Relaxed crystal structures

FeO2 (Pa-3), relaxed in r2SCAN:
{"group": "Pa-3", "cell": {"a": 4.595}, "sites": [["Fe", "4a", 0, 0, 0], ["O", "8c", 0.3489, 0.3489, 0.3489]]}
